Relaxed structures from a DFT study of the Ge vacancy at the 30° Shockley partial in Ge (Fd-3m)

They can include metastable forms and reference structures, such as a clean host or a free molecule. Learned potentials proposed many of the starting structures, and made any amorphous part.

The defect in the dipole's cell (Ge575, charge -1, net moment 1 μB), relaxed in r2SCAN:
575
Lattice="21.4749 -19.7064 0.976 20.3655 19.7064 -0.8394 0 0 16.0607" pbc="T T T"
Ge 12.509 9.43 -0.339
Ge 28.776 10.236 -0.275
Ge 17.225 6.148 -0.162
Ge 26.498 6.957 -0.172
Ge 19.524 9.419 -0.153
Ge 26.472 9.406 -0.19
Ge 14.841 10.267 -0.238
Ge 14.854 12.75 -0.238
Ge 17.203 13.537 -0.151
Ge 17.282 3.688 -0.086
Ge 24.252 3.681 -0.058
Ge 24.192 6.136 -0.121
Ge 19.548 6.959 -0.128
Ge 21.846 10.232 -0.144
Ge 21.85 12.691 -0.123
Ge 24.167 13.509 -0.145
Ge 17.252 16.002 -0.09
Ge 24.203 15.967 -0.084
Ge 21.948 2.86 -0.037
Ge 19.598 16.815 -0.049
Ge 19.757 -0.414 0.097
Ge 15.204 0.404 0.08
Ge 22.059 0.404 0.08
Ge 19.893 -2.871 0.199
Ge 12.939 -0.433 0.157
Ge 12.971 -2.905 0.288
Ge 26.893 -2.858 0.28
Ge 29.326 -6.943 0.432
Ge 10.747 -6.31 0.46
Ge 31.656 -6.079 0.532
Ge 10.741 -3.902 0.459
Ge 31.656 -3.584 0.461
Ge 8.411 -7.037 0.585
Ge 6.142 -2.903 0.699
Ge 34.016 -2.805 0.839
Ge 6.205 -0.416 0.872
Ge 3.95 0.426 0.961
Ge 41.226 -0.414 1.053
Ge 38.914 0.424 1.077
Ge 34.188 -0.343 1.23
Ge 4.232 2.885 1.193
Ge 6.601 3.687 1.278
Ge 6.646 6.155 1.367
Ge 34.537 3.768 1.479
Ge 34.571 6.203 1.533
Ge 8.995 6.942 1.581
Ge 11.343 10.276 1.641
Ge 32.227 3.01 1.739
Ge 13.711 6.14 1.748
Ge 29.954 7.005 1.697
Ge 29.941 9.442 1.71
Ge 9.601 -0.658 1.794
Ge 11.436 2.81 1.755
Ge 13.756 3.672 1.836
Ge 27.662 6.156 1.833
Ge 16.038 6.97 1.822
Ge 16.021 9.439 1.787
Ge 18.354 10.246 1.845
Ge 25.316 10.222 1.828
Ge 25.312 12.672 1.845
Ge 18.463 2.865 1.949
Ge 27.703 3.705 1.899
Ge 20.716 6.137 1.892
Ge 23.031 6.952 1.887
Ge 23.003 9.407 1.863
Ge 18.364 12.71 1.862
Ge 20.694 13.522 1.888
Ge 23.068 16.806 1.942
Ge 25.415 2.867 1.961
Ge 20.777 3.68 1.96
Ge 20.742 15.982 1.951
Ge 16.296 -0.419 2.142
Ge 23.249 -0.414 2.093
Ge 30.046 -0.384 2.062
Ge 11.751 0.381 2.135
Ge 18.598 0.409 2.105
Ge 25.543 0.412 2.068
Ge 18.74 -16.82 2.167
Ge 21.07 -15.992 2.152
Ge 21.128 -13.532 2.236
Ge 21.072 -3.689 2.218
Ge 16.424 -2.877 2.23
Ge 23.385 -2.869 2.228
Ge 16.514 -12.693 2.296
Ge 23.456 -12.711 2.258
Ge 16.521 -10.243 2.328
Ge 23.476 -10.248 2.294
Ge 18.832 -9.421 2.29
Ge 25.805 -9.432 2.345
Ge 18.812 -6.966 2.281
Ge 25.797 -6.967 2.329
Ge 14.172 -6.17 2.347
Ge 21.124 -6.146 2.272
Ge 14.131 -3.714 2.294
Ge 28.087 -3.676 2.332
Ge 28.124 -6.142 2.412
Ge 9.582 -3.016 2.433
Ge 30.405 -2.81 2.408
Ge 32.203 0.646 2.358
Ge 30.49 -10.276 2.512
Ge 11.894 -9.471 2.455
Ge 11.882 -7.03 2.479
Ge 32.836 -6.944 2.569
Ge 7.258 -6.23 2.615
Ge 7.277 -3.788 2.654
Ge 35.183 -6.15 2.755
Ge 35.228 -3.683 2.818
Ge 7.578 0.371 2.798
Ge 37.596 -2.889 2.915
Ge 2.811 -0.425 2.946
Ge 0.518 0.419 2.986
Ge 37.865 -0.428 3.11
Ge 35.611 0.423 3.152
Ge 7.8 2.821 3.268
Ge 35.689 2.896 3.422
Ge 10.174 6.081 3.625
Ge 33.425 7.01 3.565
Ge 10.171 3.583 3.687
Ge 31.101 3.879 3.734
Ge 31.09 6.284 3.716
Ge 12.509 6.941 3.728
Ge 12.511 9.427 3.678
Ge 26.509 6.965 3.85
Ge 26.478 9.415 3.83
Ge 14.849 10.244 3.788
Ge 28.792 10.226 3.753
Ge 14.871 12.714 3.799
Ge 14.952 2.856 3.89
Ge 28.869 2.89 3.901
Ge 17.274 3.685 3.931
Ge 17.215 6.149 3.853
Ge 24.202 6.137 3.898
Ge 19.541 6.96 3.887
Ge 19.52 9.421 3.859
Ge 21.843 10.236 3.87
Ge 21.853 12.696 3.888
Ge 17.21 13.522 3.877
Ge 24.175 13.513 3.867
Ge 17.266 15.984 3.946
Ge 24.219 15.973 3.924
Ge 21.955 2.863 3.984
Ge 24.259 3.681 3.967
Ge 19.604 16.808 3.978
Ge 19.803 -0.411 4.11
Ge 26.645 -0.41 4.125
Ge 15.081 0.402 4.129
Ge 22.103 0.408 4.102
Ge 28.91 0.42 4.067
Ge 22.21 -16.818 4.151
Ge 17.627 -15.977 4.205
Ge 24.553 -15.99 4.182
Ge 17.598 -3.695 4.238
Ge 19.901 -2.868 4.215
Ge 12.771 -0.457 4.235
Ge 17.666 -13.521 4.282
Ge 24.615 -13.527 4.268
Ge 19.981 -12.702 4.256
Ge 26.955 -12.715 4.339
Ge 19.991 -10.243 4.293
Ge 15.365 -9.425 4.347
Ge 22.311 -9.425 4.299
Ge 15.346 -6.975 4.342
Ge 22.293 -6.966 4.289
Ge 24.614 -6.152 4.32
Ge 17.651 -6.149 4.29
Ge 24.565 -3.693 4.26
Ge 12.973 -2.906 4.311
Ge 26.881 -2.861 4.303
Ge 13.065 -10.267 4.434
Ge 26.983 -10.244 4.367
Ge 29.332 -6.945 4.444
Ge 29.322 -9.43 4.491
Ge 10.7 -6.181 4.486
Ge 31.67 -6.088 4.539
Ge 10.684 -3.716 4.491
Ge 31.68 -3.594 4.476
Ge 8.407 -7.032 4.61
Ge 6.182 -2.934 4.705
Ge 34.077 -2.854 4.83
Ge 6.391 -0.464 4.814
Ge 4.086 0.405 4.919
Ge 32.312 0.633 4.921
Ge 34.464 -0.419 5.147
Ge 41.231 -0.425 5.128
Ge 38.952 0.42 5.177
Ge 4.249 2.874 5.195
Ge 6.612 3.677 5.271
Ge 6.654 6.149 5.371
Ge 34.586 3.776 5.464
Ge 34.59 6.211 5.542
Ge 32.298 2.974 5.634
Ge 8.999 6.94 5.59
Ge 11.342 10.276 5.656
Ge 11.403 2.791 5.785
Ge 13.699 6.127 5.77
Ge 16.031 6.957 5.846
Ge 29.967 6.992 5.777
Ge 16.021 9.425 5.814
Ge 29.948 9.433 5.758
Ge 25.312 10.223 5.845
Ge 13.737 3.654 5.858
Ge 27.725 3.694 5.915
Ge 20.716 6.141 5.905
Ge 27.669 6.148 5.855
Ge 23.031 6.953 5.9
Ge 23 9.408 5.878
Ge 18.355 10.234 5.864
Ge 18.374 12.696 5.883
Ge 25.304 12.672 5.867
Ge 20.702 13.517 5.905
Ge 30.289 -0.355 5.989
Ge 18.465 2.868 5.962
Ge 25.43 2.863 5.985
Ge 20.777 3.684 5.975
Ge 20.755 15.976 5.969
Ge 23.083 16.806 5.954
Ge 16.331 -0.42 6.111
Ge 23.252 -0.414 6.147
Ge 18.623 0.413 6.093
Ge 25.552 0.409 6.146
Ge 18.754 -16.814 6.192
Ge 21.077 -15.982 6.177
Ge 21.072 -3.687 6.237
Ge 16.429 -2.877 6.238
Ge 23.385 -2.87 6.249
Ge 21.131 -13.523 6.257
Ge 16.529 -12.685 6.308
Ge 23.458 -12.701 6.277
Ge 16.526 -10.236 6.344
Ge 23.481 -10.238 6.311
Ge 18.836 -9.418 6.307
Ge 18.813 -6.963 6.301
Ge 25.808 -6.956 6.343
Ge 21.125 -6.144 6.291
Ge 14.137 -3.717 6.316
Ge 28.11 -3.657 6.345
Ge 11.574 0.354 6.258
Ge 11.897 -9.47 6.448
Ge 25.812 -9.422 6.363
Ge 11.886 -7.033 6.446
Ge 14.178 -6.171 6.356
Ge 28.14 -6.129 6.422
Ge 30.445 -2.798 6.414
Ge 30.491 -10.279 6.526
Ge 32.832 -6.943 6.59
Ge 7.249 -6.235 6.642
Ge 9.547 -3.005 6.582
Ge 7.253 -3.796 6.705
Ge 35.184 -6.165 6.776
Ge 35.235 -3.702 6.843
Ge 37.591 -2.887 6.938
Ge 2.897 -0.426 6.916
Ge 7.385 0.409 6.92
Ge 0.614 0.419 6.973
Ge 37.78 -0.417 7.171
Ge 35.502 0.463 7.209
Ge 9.525 -0.651 7.253
Ge 7.76 2.843 7.301
Ge 35.668 2.922 7.451
Ge 10.163 6.086 7.645
Ge 33.438 7.003 7.583
Ge 10.151 3.591 7.708
Ge 31.161 6.116 7.736
Ge 12.502 6.944 7.745
Ge 12.508 9.43 7.695
Ge 31.206 3.641 7.77
Ge 26.473 9.405 7.843
Ge 14.847 10.247 7.809
Ge 28.781 10.225 7.775
Ge 14.868 12.72 7.824
Ge 14.964 2.854 7.903
Ge 28.899 2.881 7.922
Ge 17.279 3.69 7.946
Ge 17.222 6.15 7.871
Ge 24.195 6.135 7.913
Ge 19.545 6.962 7.904
Ge 26.502 6.956 7.864
Ge 19.522 9.421 7.88
Ge 21.843 10.234 7.888
Ge 21.848 12.693 7.91
Ge 17.213 13.519 7.89
Ge 24.165 13.512 7.888
Ge 24.201 15.969 7.949
Ge 21.952 2.861 7.997
Ge 24.257 3.68 7.98
Ge 17.273 15.979 7.96
Ge 19.615 16.809 7.991
Ge 19.767 -0.412 8.137
Ge 26.836 -0.404 8.128
Ge 15.198 0.404 8.111
Ge 22.074 0.406 8.132
Ge 29.17 0.442 8.073
Ge 22.233 -16.816 8.162
Ge 17.623 -15.98 8.226
Ge 24.571 -15.989 8.189
Ge 19.896 -2.868 8.233
Ge 12.933 -0.433 8.187
Ge 17.664 -13.522 8.302
Ge 24.624 -13.526 8.277
Ge 19.981 -12.7 8.275
Ge 26.965 -12.72 8.349
Ge 19.995 -10.241 8.31
Ge 22.315 -9.421 8.316
Ge 22.303 -6.96 8.304
Ge 17.641 -6.148 8.308
Ge 24.626 -6.143 8.335
Ge 17.592 -3.692 8.256
Ge 24.581 -3.681 8.273
Ge 12.969 -2.905 8.319
Ge 26.907 -2.861 8.321
Ge 26.987 -10.247 8.381
Ge 15.361 -9.432 8.366
Ge 15.335 -6.981 8.361
Ge 13.051 -10.256 8.45
Ge 29.324 -9.427 8.504
Ge 29.331 -6.941 8.461
Ge 10.746 -6.309 8.493
Ge 10.739 -3.901 8.491
Ge 31.676 -3.575 8.506
Ge 8.413 -7.043 8.626
Ge 31.665 -6.075 8.559
Ge 6.139 -2.9 8.731
Ge 34.072 -2.843 8.836
Ge 6.197 -0.413 8.903
Ge 3.94 0.427 8.994
Ge 41.303 -0.425 9.108
Ge 34.388 -0.407 9.202
Ge 39.024 0.418 9.152
Ge 4.229 2.886 9.225
Ge 6.599 3.687 9.308
Ge 6.645 6.156 9.398
Ge 34.58 3.758 9.522
Ge 34.589 6.196 9.567
Ge 8.994 6.944 9.611
Ge 11.341 10.283 9.673
Ge 9.595 -0.656 9.822
Ge 11.433 2.81 9.785
Ge 32.321 2.894 9.841
Ge 13.709 6.14 9.78
Ge 29.987 6.945 9.756
Ge 16.022 9.433 9.833
Ge 29.956 9.4 9.752
Ge 13.753 3.672 9.867
Ge 27.73 3.694 9.929
Ge 20.714 6.138 9.922
Ge 27.676 6.143 9.859
Ge 16.037 6.967 9.861
Ge 23.029 6.953 9.916
Ge 23.002 9.408 9.893
Ge 18.354 10.242 9.883
Ge 25.315 10.222 9.858
Ge 18.366 12.705 9.906
Ge 25.312 12.672 9.876
Ge 20.695 13.519 9.926
Ge 18.462 2.864 9.978
Ge 25.439 2.86 9.988
Ge 20.776 3.681 9.989
Ge 20.746 15.978 9.994
Ge 23.07 16.806 9.98
Ge 23.306 -0.409 10.13
Ge 18.591 0.409 10.134
Ge 25.628 0.409 10.123
Ge 18.764 -16.816 10.206
Ge 21.086 -15.986 10.188
Ge 21.081 -3.684 10.249
Ge 16.29 -0.421 10.171
Ge 30.238 -0.363 10.213
Ge 11.745 0.381 10.166
Ge 21.137 -13.526 10.27
Ge 16.527 -12.691 10.33
Ge 23.463 -12.706 10.29
Ge 23.481 -10.244 10.326
Ge 18.837 -9.418 10.321
Ge 18.817 -6.963 10.312
Ge 21.131 -6.141 10.303
Ge 14.129 -3.717 10.325
Ge 16.422 -2.878 10.26
Ge 23.398 -2.865 10.261
Ge 16.527 -10.241 10.36
Ge 25.81 -9.428 10.377
Ge 25.803 -6.962 10.359
Ge 14.171 -6.173 10.379
Ge 28.131 -6.139 10.442
Ge 28.105 -3.671 10.366
Ge 30.489 -10.274 10.544
Ge 11.895 -9.474 10.491
Ge 11.88 -7.033 10.512
Ge 9.58 -3.013 10.463
Ge 30.427 -2.816 10.462
Ge 32.509 0.51 10.491
Ge 32.829 -6.932 10.61
Ge 7.255 -6.225 10.646
Ge 7.275 -3.785 10.685
Ge 35.176 -6.141 10.797
Ge 7.572 0.373 10.828
Ge 35.208 -3.666 10.867
Ge 37.595 -2.896 10.949
Ge 2.824 -0.426 10.997
Ge 0.537 0.416 11.05
Ge 37.941 -0.449 11.162
Ge 35.701 0.4 11.162
Ge 7.798 2.823 11.299
Ge 35.711 2.875 11.466
Ge 33.426 6.988 11.598
Ge 10.17 3.584 11.717
Ge 10.173 6.083 11.656
Ge 12.508 9.431 11.71
Ge 31.127 6.17 11.773
Ge 12.508 6.944 11.758
Ge 28.792 10.221 11.773
Ge 14.842 10.256 11.826
Ge 14.857 12.734 11.842
Ge 14.95 2.855 11.919
Ge 28.889 2.886 11.931
Ge 31.177 3.729 11.858
Ge 17.216 6.144 11.887
Ge 24.204 6.135 11.921
Ge 19.541 6.958 11.918
Ge 26.512 6.957 11.873
Ge 19.522 9.418 11.893
Ge 26.479 9.408 11.855
Ge 21.844 10.234 11.902
Ge 21.855 12.694 11.922
Ge 17.202 13.527 11.915
Ge 24.176 13.512 11.898
Ge 21.959 2.862 12.007
Ge 17.273 3.682 11.962
Ge 24.265 3.679 11.988
Ge 17.25 15.988 11.988
Ge 24.222 15.971 11.958
Ge 19.593 16.807 12.015
Ge 19.804 -0.413 12.13
Ge 22.105 0.406 12.115
Ge 22.215 -16.818 12.189
Ge 17.636 -15.974 12.242
Ge 24.556 -15.989 12.218
Ge 19.901 -2.87 12.243
Ge 26.777 -0.393 12.184
Ge 15.076 0.401 12.157
Ge 29.08 0.449 12.215
Ge 17.672 -13.521 12.318
Ge 24.616 -13.527 12.301
Ge 19.986 -12.698 12.289
Ge 19.995 -10.24 12.325
Ge 22.316 -9.419 12.331
Ge 22.301 -6.959 12.32
Ge 17.649 -6.154 12.32
Ge 17.597 -3.698 12.268
Ge 24.586 -3.68 12.29
Ge 12.971 -2.907 12.34
Ge 26.91 -2.849 12.344
Ge 12.768 -0.458 12.264
Ge 26.955 -12.716 12.371
Ge 26.981 -10.245 12.399
Ge 15.362 -9.435 12.379
Ge 15.344 -6.982 12.373
Ge 24.625 -6.141 12.352
Ge 13.063 -10.283 12.464
Ge 29.317 -9.431 12.523
Ge 29.32 -6.949 12.48
Ge 10.699 -6.181 12.515
Ge 10.683 -3.716 12.521
Ge 31.639 -3.6 12.542
Ge 8.408 -7.035 12.633
Ge 31.646 -6.089 12.583
Ge 6.183 -2.93 12.737
Ge 33.967 -2.728 12.794
Ge 33.965 -0.18 12.793
Ge 6.397 -0.462 12.851
Ge 4.094 0.405 12.962
Ge 41.219 -0.428 13.187
Ge 38.933 0.42 13.242
Ge 4.252 2.876 13.229
Ge 6.614 3.678 13.305
Ge 6.655 6.15 13.403
Ge 34.463 3.675 13.491
Ge 34.557 6.139 13.567
Ge 9 6.942 13.622
Ge 11.341 10.281 13.688
Ge 32.226 2.558 13.766
Ge 11.404 2.792 13.815
Ge 13.699 6.128 13.799
Ge 29.963 6.984 13.78
Ge 16.021 9.427 13.842
Ge 29.946 9.427 13.771
Ge 13.738 3.654 13.887
Ge 27.724 3.691 13.944
Ge 20.717 6.138 13.933
Ge 27.664 6.143 13.88
Ge 16.031 6.958 13.876
Ge 23.032 6.951 13.925
Ge 23.001 9.405 13.906
Ge 18.354 10.236 13.896
Ge 25.314 10.219 13.871
Ge 18.371 12.699 13.914
Ge 25.306 12.669 13.895
Ge 20.7 13.517 13.936
Ge 18.467 2.865 13.989
Ge 25.428 2.866 14.008
Ge 20.779 3.681 13.999
Ge 20.752 15.977 14
Ge 23.081 16.805 13.985
Ge 16.329 -0.422 14.135
Ge 18.62 0.409 14.114
Ge 25.54 0.409 14.14
Ge 18.751 -16.814 14.229
Ge 21.076 -15.983 14.213
Ge 23.244 -0.416 14.153
Ge 30.594 -0.111 14.162
Ge 21.132 -13.523 14.29
Ge 16.5 -12.719 14.338
Ge 23.458 -12.699 14.309
Ge 23.483 -10.235 14.342
Ge 18.825 -9.431 14.337
Ge 18.807 -6.973 14.33
Ge 21.122 -6.15 14.32
Ge 14.136 -3.719 14.344
Ge 21.07 -3.691 14.265
Ge 16.428 -2.879 14.266
Ge 23.384 -2.872 14.274
Ge 11.578 0.355 14.289
Ge 16.511 -10.26 14.375
Ge 25.815 -9.415 14.394
Ge 25.816 -6.944 14.376
Ge 14.177 -6.174 14.385
Ge 28.15 -3.617 14.382
Ge 11.894 -9.476 14.474
Ge 11.885 -7.037 14.473
Ge 28.15 -6.103 14.458
Ge 30.472 -2.66 14.472
Ge 30.49 -10.276 14.558
Ge 32.821 -6.937 14.621
Ge 9.549 -3.005 14.612
Ge 7.249 -6.233 14.665
Ge 7.255 -3.795 14.732
Ge 35.147 -6.084 14.786
Ge 35.162 -3.581 14.84
Ge 37.541 -2.855 14.956
Ge 2.894 -0.427 14.955
Ge 0.608 0.418 15.016
Ge 7.394 0.409 14.953
Ge 37.568 -0.376 15.142
Ge 35.177 0.489 15.135
Ge 9.532 -0.651 15.287
Ge 7.765 2.844 15.332
Ge 35.613 2.908 15.48
Ge 33.42 6.99 15.599
Ge 10.154 3.592 15.739
Ge 31.154 3.686 15.724
Ge 10.166 6.087 15.675
Ge 31.126 6.147 15.754
Ge 12.504 6.944 15.774
Ge 14.967 2.854 15.932
Ge 29.04 0.423 16.016
Ge 28.866 2.881 15.968
Ge 26.74 -0.405 16.144
Ge 22.232 -16.817 16.195
Ge 24.57 -15.989 16.221
Ge 17.584 -15.994 16.251
Ge 17.647 -13.536 16.329
Ge 24.623 -13.527 16.309
Ge 19.967 -12.708 16.304
Ge 19.988 -10.249 16.339
Ge 22.309 -9.426 16.346
Ge 22.296 -6.966 16.334
Ge 17.638 -6.152 16.336
Ge 17.589 -3.694 16.284
Ge 24.572 -3.687 16.302
Ge 26.964 -12.721 16.38
Ge 26.986 -10.248 16.411
Ge 15.355 -9.437 16.393
Ge 15.333 -6.984 16.39
Ge 24.619 -6.147 16.365
Ge 13.047 -10.265 16.475
Ge 29.321 -9.428 16.536
